Relaxed structures from a DFT study of gaseous Si(NMe2)2(NEtMe); name: bis(dimethylamido)(ethylmethylamido)silicon

They can include metastable forms and fragments. An ion may have rearranged or come apart. Learned potentials proposed many of the starting structures.

The neutral form of Si(NMe2)2(NEtMe) (7 C, 20 H, 3 N and 1 Si atoms, doublet), relaxed in ωB97X-D3(BJ):
31
pbc="F F F"
Si 0.949 -0.46 -0.031
C -0.482 -0.759 2.378
N 0.612 -0.159 1.643
C 1.641 0.409 2.494
H -0.969 -0.01 3.031
H -1.24 -1.145 1.684
H -0.145 -1.593 3.026
H 2.455 0.823 1.88
H 2.078 -0.343 3.178
H 1.232 1.23 3.113
C 0.786 2.342 -0.276
N 1.279 1.068 -0.759
C 1.975 1.153 -2.027
H 1.61 3.063 -0.118
H 0.26 2.204 0.68
H 0.077 2.801 -0.994
H 2.334 0.157 -2.331
H 2.853 1.824 -1.964
H 1.318 1.538 -2.832
C -2.613 -0.074 -0.808
C -1.372 -0.499 -1.596
N -0.396 -1.227 -0.797
C -0.673 -2.638 -0.612
H -2.332 0.611 0.008
H -3.124 -0.942 -0.361
H -3.337 0.444 -1.458
H -1.668 -1.125 -2.458
H -0.885 0.397 -2.012
H 0.135 -3.106 -0.027
H -0.736 -3.168 -1.581
H -1.622 -2.819 -0.071

The cation of Si(NMe2)2(NEtMe) (7 C, 20 H, 3 N and 1 Si atoms, charge +1, singlet), relaxed in ωB97X-D3(BJ):
31
pbc="F F F"
Si 0.356 0.074 0.158
C -0.377 -0.755 2.667
N 0.611 -0.132 1.779
C 1.843 0.285 2.458
H -0.625 -0.066 3.489
H -1.302 -0.984 2.12
H 0.022 -1.687 3.097
H 2.572 0.677 1.736
H 2.296 -0.579 2.97
H 1.628 1.064 3.207
C 1.404 2.607 0.017
N 1.089 1.329 -0.632
C 1.479 1.266 -2.045
H 2.492 2.778 0.026
H 1.033 2.621 1.051
H 0.923 3.431 -0.533
H 1.279 0.269 -2.46
H 2.557 1.47 -2.142
H 0.925 2.014 -2.634
C -2.915 -0.668 -1.602
C -1.413 -0.571 -1.838
N -0.615 -0.98 -0.664
C -0.751 -2.388 -0.27
H -3.218 -0.06 -0.735
H -3.242 -1.704 -1.432
H -3.453 -0.295 -2.486
H -1.112 -1.199 -2.695
H -1.146 0.466 -2.09
H -0.012 -2.645 0.502
H -0.57 -3.033 -1.144
H -1.756 -2.602 0.124

The anion of Si(NMe2)2(NEtMe) (7 C, 20 H, 3 N and 1 Si atoms, charge -1, singlet), relaxed in ωB97X-D3(BJ):
31
pbc="F F F"
Si -0.08 -0.76 0.762
C 2.667 -0.829 1.265
N 1.669 -0.987 0.233
C 1.932 -2.178 -0.543
H 3.683 -0.724 0.827
H 2.708 -1.694 1.971
H 2.453 0.07 1.864
H 1.157 -2.307 -1.313
H 2.92 -2.117 -1.048
H 1.943 -3.108 0.075
C -0.808 1.493 2.285
N 0.127 0.95 1.339
C 0.801 1.98 0.591
H -0.308 2.137 3.044
H -1.598 2.125 1.81
H -1.317 0.67 2.816
H 0.104 2.6 -0.021
H 1.344 2.685 1.261
H 1.537 1.526 -0.089
C -3.086 0.308 -0.959
C -2.171 -0.92 -1.099
N -0.764 -0.654 -0.919
C -0.168 0.079 -2.008
H -2.835 1.089 -1.695
H -2.972 0.745 0.047
H -4.148 0.037 -1.104
H -2.471 -1.663 -0.339
H -2.348 -1.384 -2.096
H -0.545 1.12 -2.122
H 0.92 0.143 -1.852
H -0.344 -0.431 -2.983

The neutral form of Si(NMe2)(NEtMe) (5 C, 14 H, 2 N and 1 Si atoms, singlet), relaxed in ωB97X-D3(BJ):
22
pbc="F F F"
Si 1.259 0.295 0.712
C 3.022 -0.845 -1.02
N 1.618 -0.64 -0.695
C 0.725 -1.417 -1.535
H 3.288 -1.918 -0.995
H 3.267 -0.459 -2.026
H 3.657 -0.316 -0.292
H 0.67 -1.027 -2.569
H -0.288 -1.433 -1.113
H 1.078 -2.463 -1.595
C -2.25 0.315 2.106
C -1.09 1.225 1.707
N -0.385 0.78 0.507
C -1.128 0.982 -0.726
H -1.889 -0.709 2.292
H -3.018 0.267 1.318
H -2.736 0.684 3.024
H -0.358 1.267 2.532
H -1.458 2.258 1.556
H -1.597 1.982 -0.722
H -1.932 0.239 -0.877
H -0.453 0.935 -1.59

The cation of Si(NMe2)(NEtMe) (5 C, 14 H, 2 N and 1 Si atoms, charge +1, doublet), relaxed in ωB97X-D3(BJ):
22
pbc="F F F"
Si -0.215 -0.831 0.134
C -2.93 -1.02 0.27
N -1.736 -0.166 0.205
C -1.999 1.269 0.374
H -3.614 -0.757 -0.551
H -2.652 -2.08 0.169
H -3.449 -0.88 1.23
H -1.059 1.834 0.426
H -2.594 1.638 -0.476
H -2.563 1.438 1.304
C 2.498 -1.21 1.058
C 2.428 -0.178 -0.054
N 1.039 0.089 -0.462
C 0.877 1.065 -1.547
H 2.136 -2.197 0.723
H 3.536 -1.347 1.393
H 1.917 -0.89 1.942
H 2.999 -0.51 -0.937
H 2.861 0.78 0.279
H 1.488 0.769 -2.414
H 1.205 2.058 -1.202
H -0.172 1.126 -1.864
